Relaxed structures: P42/mnm SnO2(100) on P42/nmc HfO2(001)

5 cells of SnO2(100) on 6 of HfO2(001), with [012] along [120]; the film is strained by +0.6% and −0.5% in the plane and +0.0% along its normal. The learned potential PET-MAD placed the film on the substrate, for up to three pairs of terminations. DFT then relaxed up to 6 Å on each side of the interface, with the rest of the substrate held and the rest of the film rigid, and the same atoms of each slab alone.

The strained slab of P42/mnm SnO2(100) alone (80 O and 40 Sn atoms), relaxed in r2SCAN+rVV10:
120
Lattice="3.5642 7.1284 0 -7.1284 7.1284 0 0 0 32" pbc="T T F"
O -4.065 4.159 6.642
O -1.214 5.584 6.642
O 1.638 7.01 6.642
O -6.204 8.435 6.642
O -3.352 9.861 6.642
Sn -0.772 1.137 7.678
Sn -2.91 5.414 7.677
Sn -0.059 6.839 7.678
Sn -5.049 9.69 7.677
Sn -2.198 11.116 7.677
O 0.157 2.845 8.535
O -4.833 5.696 8.535
O -1.982 7.122 8.535
O 0.869 8.548 8.535
O -4.121 11.399 8.535
O -2.304 4.201 9.182
O 0.548 5.626 9.182
O 3.399 7.052 9.182
O -4.442 8.478 9.182
O -1.591 9.903 9.182
Sn -0.443 4.043 10.071
Sn 2.409 5.469 10.071
Sn -5.433 6.895 10.071
Sn -2.581 8.32 10.071
Sn 0.27 9.746 10.071
O -1.449 2.492 10.983
O 1.402 3.918 10.983
O -3.588 6.769 10.983
O -0.736 8.195 10.983
O -2.875 12.472 10.984
O -1.095 5.347 11.521
O 1.757 6.773 11.521
O -6.085 8.199 11.521
O -3.234 9.624 11.521
O -0.382 11.05 11.521
Sn -0.798 1.188 12.438
Sn -2.937 5.466 12.438
Sn -0.085 6.891 12.438
Sn -5.075 9.743 12.438
Sn -2.224 11.168 12.438
O 0.216 2.73 13.367
O -4.774 5.581 13.367
O -1.923 7.007 13.367
O 0.929 8.432 13.367
O -4.061 11.284 13.367
O -2.278 4.157 13.885
O 0.574 5.583 13.885
O 3.425 7.008 13.885
O -4.416 8.434 13.885
O -1.565 9.86 13.885
Sn -0.441 4.04 14.813
Sn 2.41 5.466 14.813
Sn -5.431 6.892 14.813
Sn -2.579 8.317 14.813
Sn 0.272 9.743 14.813
O -1.455 2.5 15.742
O 1.397 3.926 15.742
O -3.593 6.777 15.742
O -0.742 8.203 15.742
O -2.88 12.48 15.742
O -1.099 5.351 16.259
O 1.753 6.777 16.259
O -6.089 8.203 16.259
O -3.237 9.628 16.259
O -0.386 11.054 16.259
Sn -0.798 1.188 17.189
Sn -2.937 5.466 17.189
Sn -0.085 6.891 17.189
Sn -5.075 9.743 17.189
Sn -2.224 11.168 17.189
O 0.216 2.73 18.117
O -4.774 5.581 18.117
O -1.923 7.007 18.117
O 0.929 8.432 18.117
O -4.061 11.284 18.117
O -2.278 4.157 18.636
O 0.574 5.583 18.636
O 3.425 7.008 18.636
O -4.416 8.434 18.636
O -1.565 9.86 18.636
Sn -0.441 4.04 19.564
Sn 2.41 5.466 19.564
Sn -5.431 6.892 19.564
Sn -2.579 8.317 19.564
Sn 0.272 9.743 19.564
O -1.452 2.498 20.481
O 1.4 3.924 20.481
O -3.59 6.776 20.481
O -0.739 8.201 20.481
O -2.877 12.478 20.481
O -1.093 5.347 21.02
O 1.759 6.772 21.02
O -6.083 8.198 21.02
O -3.231 9.624 21.02
O -0.38 11.049 21.02
Sn -0.8 1.193 21.934
Sn -2.938 5.47 21.934
Sn -0.087 6.896 21.934
Sn -5.077 9.748 21.934
Sn -2.226 11.173 21.934
O 0.192 2.774 22.823
O -4.798 5.625 22.823
O -1.946 7.051 22.823
O 0.905 8.476 22.823
O -4.085 11.328 22.823
O -2.336 4.269 23.468
O 0.515 5.694 23.468
O 3.367 7.12 23.468
O -4.475 8.546 23.468
O -1.623 9.972 23.468
Sn -0.418 3.992 24.33
Sn 2.433 5.418 24.33
Sn -5.408 6.844 24.33
Sn -2.557 8.269 24.33
Sn 0.295 9.695 24.33
O -1.579 2.749 25.371
O 1.273 4.175 25.371
O -3.717 7.026 25.371
O -0.866 8.452 25.371
O -3.004 12.729 25.371
